Relaxed point defects in PdSr2O3 (Immm)

Each is one defect in a periodic cell, named by the atoms that it adds and removes. Nearby atoms may have rearranged, and its site needn't be the most stable one. Unless it was free, the lattice is the bulk crystal's, which may come from another functional.

O in place of one Pd atom (O28Pd8Sr18, charge -4), loosely relaxed in r2SCAN+rVV10:
54
Lattice="-5.983 -5.2594 -6.3803 -5.983 5.2594 -6.3803 5.983 -5.2594 -6.3803" pbc="T T T"
O -5.985 -5.107 -16.774
O -7.977 -3.482 -14.814
O -3.957 -3.438 -14.804
Sr -2.076 -5.357 -14.724
Sr -1.902 -8.836 -14.642
Sr -5.985 -1.697 -14.636
Sr -5.976 -5.199 -14.509
Sr -1.765 -1.648 -14.507
O -2.008 -7.234 -12.76
Pd -3.996 -6.996 -12.76
Pd -0.023 -6.835 -12.761
O -2.069 -4.062 -12.76
Pd -0.04 -3.779 -12.761
Pd -7.973 -3.497 -12.76
Pd -3.943 -3.452 -12.76
O -5.935 -3.242 -12.76
O -0.053 -1.663 -12.761
O -6.007 -0.044 -12.761
Sr -5.976 -5.199 -11.014
Sr -1.766 -1.649 -11.015
Sr -1.903 -8.836 -10.879
Sr -5.985 -1.696 -10.886
Sr -2.075 -5.358 -10.798
O -0.006 -6.914 -10.709
O -0.04 -3.639 -10.699
O -7.978 -3.481 -10.707
O -3.956 -3.438 -10.717
O -8.015 0.07 -10.724
O -3.989 0.062 -10.702
O -5.984 -5.107 -8.748
O -2.032 -5.189 -8.417
O 1.994 -5.197 -8.439
O -5.99 -1.656 -8.432
O -1.978 -1.701 -8.443
O 1.944 -1.739 -8.445
O -6.023 1.62 -8.442
Sr -4.077 -3.495 -8.262
Sr -0.018 -3.515 -8.272
Sr -3.936 0.043 -8.278
Sr -4.273 3.664 -8.085
Pd -2.033 -5.155 -6.38
Pd 1.991 -5.176 -6.38
O 3.928 -5.15 -6.38
O -3.974 -5.055 -6.38
O -0.007 -1.919 -6.38
O -3.992 -1.809 -6.38
Pd -1.997 -1.685 -6.38
O -3.976 1.733 -6.38
Sr -4.275 3.665 -4.674
Sr -4.078 -3.496 -4.498
Sr -0.019 -3.515 -4.488
Sr -3.936 0.043 -4.482
O -1.978 -1.701 -4.318
O 1.944 -1.739 -4.314

O in place of one Pd atom (O28Pd8Sr18, charge -1, atomic moments summing to 0.9 μB), loosely relaxed in r2SCAN+rVV10:
54
Lattice="-5.983 -5.2594 -6.3803 -5.983 5.2594 -6.3803 5.983 -5.2594 -6.3803" pbc="T T T"
O -5.957 -5.267 -16.717
O -3.995 -6.998 -14.83
O -3.996 -3.527 -14.83
Sr -1.892 -8.843 -14.658
Sr -2.033 -5.263 -14.684
Sr -5.984 -1.745 -14.677
Sr -1.892 -1.683 -14.659
O -1.984 -7.118 -12.794
Pd -3.976 -6.999 -12.787
Pd -3.976 -3.525 -12.787
O -5.982 -3.36 -12.759
O -1.985 -3.408 -12.795
O -5.984 0.002 -12.733
O -0.027 0.009 -11.776
Sr -2.021 -5.262 -10.886
Sr -10.007 -1.718 -10.937
Sr -5.983 -1.733 -10.889
Sr -1.955 -1.717 -10.936
O -3.959 -7.027 -10.747
O 0 -6.992 -10.748
O -3.959 -3.497 -10.747
O 0.001 -3.534 -10.749
O -8.001 -0.002 -10.733
O -3.964 -0.002 -10.735
O -1.977 -5.262 -8.467
O 1.97 -5.262 -8.468
O -1.983 -1.733 -8.452
O -1.983 1.729 -8.452
O -5.984 -1.699 -8.449
O -5.984 1.693 -8.45
Sr -4.093 -3.587 -8.275
Sr -0.001 -3.517 -8.296
Sr -3.95 -0.003 -8.305
Sr -4.093 3.58 -8.275
Sr 0.002 -0.001 -8.073
O -3.901 -5.266 -6.457
O 3.892 -5.265 -6.467
Pd -1.988 -5.262 -6.414
Pd 1.984 -5.262 -6.416
O -3.998 -1.856 -6.418
O 0.001 -1.901 -6.379
Pd -2.006 -1.738 -6.408
Pd -5.983 -1.646 -6.411
Pd -5.983 1.641 -6.412
Pd -2.005 1.732 -6.408
O -3.997 1.848 -6.419
Sr -4.025 -3.549 -4.556
Sr 4.028 -3.548 -4.555
Sr 0.001 -0.002 -4.583
Sr 0 -3.529 -4.509
Sr -3.963 -0.003 -4.507
O -2.024 -1.767 -4.369
O -2.024 1.762 -4.369
O -0.002 -0.003 -2.289

O in place of one Pd atom (O28Pd8Sr18, charge -3, atomic moments summing to 0.9 μB), loosely relaxed in r2SCAN+rVV10:
54
Lattice="-5.983 -5.2594 -6.3803 -5.983 5.2594 -6.3803 5.983 -5.2594 -6.3803" pbc="T T T"
O -5.99 -5.12 -16.79
O -7.98 -3.476 -14.795
O -3.961 -3.433 -14.796
Sr -2.09 -5.32 -14.71
Sr -1.906 -8.815 -14.64
Sr -5.99 -1.704 -14.638
Sr -5.978 -5.221 -14.522
Sr -1.794 -1.636 -14.53
O -1.999 -7.158 -12.76
Pd -4 -6.983 -12.76
Pd -0.018 -6.838 -12.76
O -2.026 -3.886 -12.76
Pd -0.019 -3.774 -12.761
Pd -7.98 -3.484 -12.761
Pd -3.953 -3.424 -12.76
O -5.968 -3.311 -12.76
O -0.07 -1.714 -12.761
O -6.002 -0.046 -12.76
Sr -5.978 -5.221 -10.999
Sr -1.795 -1.636 -10.992
Sr -1.907 -8.815 -10.881
Sr -5.991 -1.704 -10.882
Sr -2.09 -5.32 -10.81
O -0.01 -6.913 -10.714
O -0.023 -3.655 -10.709
O -7.981 -3.476 -10.726
O -3.961 -3.434 -10.725
O -8.018 0.057 -10.718
O -3.979 0.05 -10.705
O -5.99 -5.12 -8.731
O -2.035 -5.203 -8.423
O 2.004 -5.209 -8.436
O -5.993 -1.654 -8.427
O -1.979 -1.705 -8.436
O 1.951 -1.731 -8.44
O -6.006 1.605 -8.431
Sr -4.082 -3.509 -8.259
Sr -0.014 -3.53 -8.27
Sr -3.919 0.024 -8.298
Sr -4.249 3.659 -8.116
Pd -2.034 -5.18 -6.38
Pd 1.999 -5.195 -6.38
O -3.98 -5.086 -6.38
O 3.94 -5.133 -6.38
O -0.009 -1.949 -6.38
O -4.005 -1.804 -6.38
Pd -1.999 -1.688 -6.38
O -3.977 1.733 -6.38
Sr -4.25 3.659 -4.644
Sr -4.083 -3.509 -4.501
Sr -0.015 -3.53 -4.49
Sr -3.919 0.024 -4.462
O -1.98 -1.706 -4.325
O 1.951 -1.731 -4.32

Sr in place of one O atom (O26Pd9Sr19, charge +2), loosely relaxed in r2SCAN+rVV10:
54
Lattice="-5.983 -5.2594 -6.3803 -5.983 5.2594 -6.3803 5.983 -5.2594 -6.3803" pbc="T T T"
O -5.58 -5.221 -17.182
O -3.991 -3.549 -14.778
Sr -9.763 -1.786 -14.785
Sr -5.922 -5.226 -14.672
Sr -2.31 -1.792 -14.737
Sr -1.882 -8.843 -14.581
Sr -2.003 -5.313 -14.632
Sr -6.066 -1.684 -14.618
O -1.935 -6.992 -12.756
Pd -3.985 -3.587 -12.763
O -1.963 -3.416 -12.76
O -5.981 -3.338 -12.766
Sr -0.213 -1.487 -12.756
O -2.09 -0.148 -12.759
Pd -4.072 -0.038 -12.76
Sr -1.885 -8.842 -10.941
Sr -2.005 -5.31 -10.89
Sr -5.922 -5.231 -10.851
Sr -6.065 -1.688 -10.905
Sr -2.315 -1.793 -10.785
O 0.031 -7.051 -10.704
O -0.02 -3.607 -10.742
O -3.997 -3.546 -10.747
Sr -9.757 -1.785 -10.737
O -4.05 -0.041 -10.716
O -8.074 0.058 -10.713
O -1.953 1.709 -8.453
O 1.935 -5.302 -8.424
O -2.097 -5.204 -8.43
Sr -3.856 -3.3 -8.416
O 2.069 -1.868 -8.406
O -5.951 -1.793 -8.437
O -1.93 -1.695 -8.438
O -6.005 1.655 -8.399
O -5.585 -5.222 -8.336
Sr 0.003 -3.463 -8.271
Sr -3.958 0.078 -8.289
Pd -2.202 -5.158 -6.382
O -0.139 -5.084 -6.388
Pd -4.989 -4.595 -6.379
Pd 2.04 -1.889 -6.381
Pd -5.91 -1.833 -6.38
Pd -1.942 -1.743 -6.382
O 0.056 -1.565 -6.386
O -3.929 -1.484 -6.375
Pd -5.972 1.234 -6.38
Pd -1.995 1.69 -6.382
O -4.028 1.921 -6.381
Sr 0.001 -3.468 -4.493
Sr -3.955 0.082 -4.47
O 2.063 -1.866 -4.356
Sr -3.86 -3.299 -4.35
O -1.925 -1.697 -4.324
O -1.949 1.709 -4.31

Sr in place of one O atom (O26Pd9Sr19, charge +4), loosely relaxed in r2SCAN+rVV10:
54
Lattice="-5.983 -5.2594 -6.3803 -5.983 5.2594 -6.3803 5.983 -5.2594 -6.3803" pbc="T T T"
O -3.982 -3.531 -14.82
Sr -1.992 -8.744 -14.656
Sr -5.983 -1.715 -14.681
Sr -1.934 -5.172 -14.632
Sr -9.97 -1.724 -14.623
Sr -1.997 -1.725 -14.62
Sr -5.985 -5.1 -14.38
O -2.004 -6.883 -12.846
Pd -4.01 -3.615 -12.789
Pd -0.001 -3.547 -12.756
O -5.984 -3.3 -12.778
O -5.984 -0.043 -12.793
O -2.004 -3.346 -12.705
O -10.029 -0.004 -12.504
O -1.937 -0.01 -12.502
Sr -2.171 -8.604 -10.861
Sr -2.007 -5.257 -10.905
Sr -9.235 -1.802 -10.938
Sr -2.739 -1.803 -10.936
Sr -5.987 -1.696 -10.911
O -0.001 -7.193 -10.757
O -3.982 -7.006 -10.826
O -4.108 -3.652 -10.723
O 0.002 -3.677 -10.701
O -7.861 0.125 -10.72
O -4.109 0.127 -10.72
Sr -0.008 -1.469 -10.458
O -1.789 -1.686 -8.659
O 1.782 -1.684 -8.66
O -5.983 -1.794 -8.467
O -2.07 -5.21 -8.419
O 2.07 -5.21 -8.419
O -2.003 1.728 -8.44
O -5.984 1.807 -8.397
Sr -3.991 -3.485 -8.274
Sr -4.051 0.087 -8.251
Sr 0 -3.605 -8.196
Pd -5.983 -5.003 -6.474
Pd -1.97 -1.777 -6.502
Pd 1.967 -1.777 -6.503
O -3.981 -1.622 -6.464
Pd -2.02 -5.131 -6.398
Pd 2.019 -5.131 -6.397
Pd -5.984 -1.899 -6.422
Pd -1.975 1.647 -6.41
O -0.001 -1.604 -6.338
O -3.981 1.916 -6.329
Sr -0.002 -3.434 -4.506
Sr -3.814 -3.343 -4.479
Sr -3.976 0.004 -4.525
Sr -0.002 -0.017 -4.476
O -2.003 -1.746 -4.445
O -1.878 1.611 -4.343
O -0.002 -0.028 -2.051

Sr in place of one O atom (O26Pd9Sr19, charge +1, atomic moments summing to 0.9 μB), loosely relaxed in r2SCAN+rVV10:
54
Lattice="-5.983 -5.2594 -6.3803 -5.983 5.2594 -6.3803 5.983 -5.2594 -6.3803" pbc="T T T"
O -5.711 -5.279 -17.127
O -3.982 -3.54 -14.785
Sr -9.756 -1.766 -14.798
Sr -5.932 -5.24 -14.653
Sr -2.24 -1.784 -14.734
Sr -1.888 -8.85 -14.581
Sr -2 -5.303 -14.626
Sr -6.028 -1.686 -14.61
O -1.94 -6.994 -12.762
Pd -3.972 -3.577 -12.761
O -5.978 -3.361 -12.761
O -1.953 -3.391 -12.761
Sr -0.063 -1.456 -12.758
O -2.013 -0.148 -12.76
Pd -4.009 -0.033 -12.761
Sr -1.887 -8.85 -10.941
Sr -2 -5.303 -10.896
Sr -5.933 -5.24 -10.869
Sr -6.03 -1.686 -10.913
Sr -2.242 -1.784 -10.788
O 0.044 -7.007 -10.705
O -0.013 -3.617 -10.737
O -3.982 -3.541 -10.737
Sr -9.755 -1.768 -10.723
O -8.067 0.03 -10.679
O -4.003 -0.036 -10.709
O -2.085 -5.229 -8.462
O -5.713 -5.282 -8.395
O 1.981 -5.295 -8.433
Sr -3.864 -3.386 -8.373
O 2.055 -1.862 -8.402
O -5.939 -1.75 -8.437
O -1.943 -1.732 -8.428
O -5.997 1.64 -8.406
O -1.954 1.719 -8.45
Sr 0.003 -3.506 -8.254
Sr -3.951 0.069 -8.296
Pd -2.205 -5.19 -6.38
O -0.047 -5.154 -6.382
Pd -5.425 -4.314 -6.382
Pd 2.037 -1.878 -6.38
Pd -1.954 -1.77 -6.381
Pd -5.909 -1.707 -6.381
O 0.045 -1.618 -6.38
O -3.924 -1.454 -6.382
Pd -5.977 1.248 -6.381
Pd -2 1.706 -6.381
O -4.029 1.945 -6.382
Sr 0.002 -3.505 -4.508
Sr -3.951 0.068 -4.466
Sr -3.865 -3.386 -4.389
O 2.056 -1.862 -4.359
O -1.944 -1.732 -4.334
O -1.955 1.719 -4.312

Sr in place of one O atom (O26Pd9Sr19, charge +3, atomic moments summing to 0.8 μB), relaxed in r2SCAN+rVV10:
54
Lattice="-5.983 -5.2594 -6.3803 -5.983 5.2594 -6.3803 5.983 -5.2594 -6.3803" pbc="T T T"
O -3.988 -3.534 -14.827
Sr -5.983 -1.714 -14.69
Sr -1.945 -8.776 -14.638
Sr -1.937 -5.164 -14.636
Sr -10 -1.695 -14.608
Sr -1.967 -1.696 -14.606
Sr -5.984 -5.111 -14.379
O -2.006 -6.865 -12.85
Pd -4.008 -3.612 -12.795
Pd -0.001 -3.555 -12.755
O -5.984 -3.303 -12.783
O -2.004 -3.348 -12.704
O -9.992 -0.047 -12.489
O -1.974 -0.05 -12.484
Sr -2.134 -8.625 -10.881
Sr -2.01 -5.259 -10.899
Sr -9.237 -1.8 -10.928
Sr -2.738 -1.8 -10.925
Sr -5.986 -1.694 -10.918
O -0.001 -7.128 -10.76
O -3.97 -7.019 -10.828
O -4.112 -3.652 -10.729
O 0.001 -3.679 -10.703
O -7.839 0.119 -10.71
O -4.13 0.121 -10.709
Sr -0.006 -1.451 -10.455
O -1.792 -1.677 -8.654
O 1.787 -1.675 -8.655
O -5.983 -1.775 -8.477
O -2.078 -5.206 -8.421
O 2.079 -5.206 -8.42
O -1.996 1.725 -8.448
O -5.984 1.804 -8.397
Sr -4.039 -3.517 -8.257
Sr -4.048 0.095 -8.255
Sr 0 -3.602 -8.206
O 0 -5.309 -6.454
Pd -1.975 -1.78 -6.503
Pd 1.973 -1.78 -6.504
O -3.98 -1.605 -6.469
Pd -2.001 -5.13 -6.388
Pd 2 -5.13 -6.387
Pd -5.984 -5.019 -6.397
Pd -5.984 -1.842 -6.429
Pd -1.976 1.649 -6.416
O -0.001 -1.638 -6.345
O -3.98 1.912 -6.328
Sr -3.851 -3.365 -4.501
Sr -0.002 -3.429 -4.503
Sr -3.973 0.001 -4.518
Sr -0.002 -0.018 -4.489
O -2.015 -1.76 -4.447
O -1.874 1.612 -4.349
O -0.002 -0.008 -2.1

Pd in place of one O atom (O26Pd10Sr18, charge +2), relaxed in r2SCAN+rVV10:
54
Lattice="-5.983 -5.2594 -6.3803 -5.983 5.2594 -6.3803 5.983 -5.2594 -6.3803" pbc="T T T"
O -3.948 -7.043 -14.81
O -3.983 -3.513 -14.814
Sr -2.031 -1.786 -14.661
Sr -5.982 -1.723 -14.657
Sr -1.943 -5.267 -14.613
Sr -5.984 -5.198 -14.379
Pd 0 -7.149 -12.752
Pd -3.99 -3.513 -12.781
O -1.989 -6.946 -12.744
O -1.984 -3.609 -12.708
O -5.983 -3.404 -12.739
Pd 0 -3.274 -12.748
O -10.001 -0.029 -12.612
O -1.967 -0.028 -12.613
Sr -2.05 -5.305 -10.894
Sr -9.557 -1.87 -10.856
Sr -2.406 -1.868 -10.856
Sr -5.983 -1.725 -10.881
O 0 -7.129 -10.713
O -4.06 -3.599 -10.721
O 0 -2.897 -10.742
O -7.911 0.006 -10.732
O -4.055 0.006 -10.732
Pd 0.004 -0.646 -10.564
O -2.023 -5.264 -8.456
O 2.023 -5.264 -8.456
O -5.982 -5.233 -8.547
O -5.983 -1.81 -8.419
O -2.034 -1.782 -8.429
O -2 1.746 -8.434
O -5.983 1.77 -8.39
Sr 0.001 -3.423 -8.291
Sr -3.953 3.474 -8.28
Sr -4.017 -3.533 -8.242
Sr 4.017 -3.533 -8.243
Sr -4.04 -0.008 -8.233
Pd -2.004 -5.27 -6.42
Pd 2.002 -5.27 -6.42
O -0.001 -5.134 -6.441
Pd -2.004 -1.838 -6.395
Pd 2.005 -1.838 -6.395
O -3.994 -1.687 -6.364
O 0 -1.703 -6.368
Pd -1.992 1.746 -6.401
O -3.998 1.65 -6.328
Sr -3.86 -3.463 -4.481
Sr 0 -3.504 -4.498
Sr 3.86 -3.464 -4.482
Sr -3.934 -0.046 -4.514
Sr 0.001 -0.004 -4.524
O -2.004 -1.802 -4.342
O 2.005 -1.801 -4.342
O -1.923 1.659 -4.341
Pd -0.001 -0.147 -0.194

Pd in place of one O atom (O26Pd10Sr18, charge -2), loosely relaxed in r2SCAN+rVV10:
54
Lattice="-5.983 -5.2594 -6.3803 -5.983 5.2594 -6.3803 5.983 -5.2594 -6.3803" pbc="T T T"
O -5.979 -5.194 -17.029
O -3.989 -3.457 -14.819
O -3.989 -6.868 -14.717
Sr -1.93 -8.784 -14.581
Sr -6.006 -5.185 -14.614
Sr -1.973 -5.186 -14.614
Sr -6.023 -1.673 -14.595
Sr -1.956 -1.674 -14.594
O -1.995 -7.064 -12.759
Pd -3.989 -6.832 -12.76
Pd -3.989 -3.48 -12.761
O -6.023 -3.345 -12.762
O -1.955 -3.346 -12.76
Pd -9.967 -1.236 -12.764
Sr -1.928 -8.784 -10.941
Sr -6.007 -5.184 -10.909
Sr -1.973 -5.185 -10.909
Sr -6.025 -1.673 -10.928
Sr -1.955 -1.673 -10.927
O -3.99 -6.867 -10.804
O -0.027 -6.978 -10.702
O -3.99 -3.456 -10.703
O -0.007 -3.529 -10.687
O -3.989 0.096 -10.67
O -7.982 0.069 -10.649
Sr 1.993 -2.109 -10.493
Sr -3.99 3.145 -8.648
O -5.981 -5.193 -8.493
O -1.997 -5.19 -8.494
O 1.994 -5.165 -8.471
O -5.992 1.729 -8.456
O -1.987 1.731 -8.455
O -6.012 -1.719 -8.44
O -1.968 -1.719 -8.44
Sr -3.99 -3.643 -8.275
Sr -3.99 -0.199 -8.297
Sr -0.064 -3.523 -8.201
O 0.034 -5.208 -6.381
Pd 1.994 -5.164 -6.381
O 3.955 -5.209 -6.38
Pd -5.934 -5.062 -6.381
Pd -2.043 -5.055 -6.382
O -3.99 -2.009 -6.381
O -0.001 -1.804 -6.381
Pd -5.977 -1.697 -6.381
Pd -2.002 -1.697 -6.381
O -3.989 1.195 -6.383
Pd -5.926 1.753 -6.381
Pd -2.052 1.754 -6.381
Sr -0.066 -3.524 -4.562
Sr -3.99 -3.641 -4.486
Sr -3.988 -0.196 -4.465
O -1.967 -1.719 -4.322
O -1.989 1.731 -4.306

Pd in place of one O atom (O26Pd10Sr18, charge +1, atomic moments summing to 0.7 μB), loosely relaxed in r2SCAN+rVV10:
54
Lattice="-5.983 -5.2594 -6.3803 -5.983 5.2594 -6.3803 5.983 -5.2594 -6.3803" pbc="T T T"
O -3.936 -7.054 -14.818
O -3.98 -3.506 -14.809
Sr -2.002 -1.772 -14.66
Sr -5.983 -1.686 -14.661
Sr -1.954 -5.262 -14.609
Sr -5.984 -5.152 -14.381
Pd 0 -7.125 -12.751
Pd -3.995 -3.513 -12.776
O -5.983 -3.317 -12.75
Pd 0 -3.332 -12.75
Pd -7.964 -0.031 -12.796
Pd -4.002 -0.031 -12.796
O -1.988 -6.919 -12.744
O -1.99 -3.617 -12.723
O -9.97 0.035 -12.655
O -1.996 0.035 -12.654
Sr -5.983 -5.256 -10.905
Sr -2.022 -5.288 -10.891
Sr -9.565 -1.861 -10.889
Sr -2.4 -1.861 -10.889
Sr -5.983 -1.715 -10.872
O 0 -7.07 -10.71
O -4.064 -3.595 -10.713
O 0 -3.126 -10.731
O -7.899 -0.007 -10.723
O -4.067 -0.007 -10.723
Pd 0.001 -0.785 -10.492
O -2.024 -5.281 -8.453
O 2.024 -5.282 -8.452
O -5.983 -1.814 -8.42
O -2.046 -1.794 -8.438
O -5.983 1.773 -8.407
O -2.003 1.754 -8.428
Sr 0.001 -3.411 -8.3
Sr -3.982 3.488 -8.279
Sr -4.031 -3.546 -8.228
Sr 4.032 -3.546 -8.228
Sr -4.029 -0.003 -8.229
O 0 -5.058 -6.454
Pd -5.983 5.105 -6.489
Pd -2.008 -1.84 -6.396
Pd 2.009 -1.841 -6.396
O -3.995 -1.659 -6.364
O 0 -1.676 -6.379
Pd -1.988 1.747 -6.396
O -3.993 1.643 -6.343
Sr -3.909 -3.487 -4.493
Sr 0 -3.48 -4.502
Sr 3.909 -3.487 -4.494
Sr -3.961 -0.029 -4.51
O -2.013 -1.805 -4.343
O 2.013 -1.804 -4.343
O -1.919 1.664 -4.333
O 0.001 -0.02 -2.164

Pd in place of one O atom (O26Pd10Sr18, charge -1, atomic moments summing to 1 μB), loosely relaxed in r2SCAN+rVV10:
54
Lattice="-5.983 -5.2594 -6.3803 -5.983 5.2594 -6.3803 5.983 -5.2594 -6.3803" pbc="T T T"
O -5.979 -5.2 -17.038
O -7.968 -3.505 -14.823
O -3.99 -3.405 -14.804
O -3.989 -6.886 -14.715
Sr -1.934 -8.796 -14.59
Sr -6.005 -5.221 -14.617
Sr -1.974 -5.22 -14.617
Sr -6.014 -1.702 -14.614
Sr -1.966 -1.702 -14.614
O -1.994 -7.093 -12.76
Pd -3.989 -6.862 -12.761
O -6.007 -3.526 -12.761
O -1.972 -3.527 -12.76
Pd -8.027 -3.44 -12.761
Pd -3.99 -3.378 -12.761
Pd -9.963 -1.14 -12.763
Sr -1.933 -8.796 -10.932
Sr -6.005 -5.22 -10.905
Sr -1.974 -5.221 -10.905
Sr -6.015 -1.701 -10.908
Sr -1.965 -1.702 -10.908
O -3.989 -6.885 -10.806
O -0.016 -6.971 -10.707
O -7.969 -3.504 -10.7
O -0.011 -3.505 -10.7
O -3.99 -3.404 -10.718
O -7.979 0.065 -10.658
O -3.989 0.097 -10.677
Sr 1.991 -2.08 -10.495
Sr -3.993 3.176 -8.647
O -5.981 -5.2 -8.484
O -1.995 -5.194 -8.484
O 1.994 -5.164 -8.464
O -6 -1.712 -8.436
O -1.979 -1.712 -8.436
O -5.996 1.754 -8.442
Sr -3.99 -3.617 -8.284
Sr -3.99 -0.157 -8.284
Sr -0.059 -3.535 -8.21
O 0.042 -5.259 -6.381
O 3.948 -5.257 -6.38
Pd 1.995 -5.168 -6.38
Pd -5.966 -5.085 -6.381
Pd -2.009 -5.074 -6.381
O -3.99 -1.979 -6.382
O -0.002 -1.832 -6.381
Pd -5.978 -1.696 -6.381
Pd -2.001 -1.696 -6.381
O -3.99 1.363 -6.382
Pd -5.935 1.819 -6.381
Sr -0.061 -3.535 -4.552
Sr -3.99 -3.615 -4.478
Sr -3.989 -0.155 -4.478
O -1.979 -1.711 -4.326
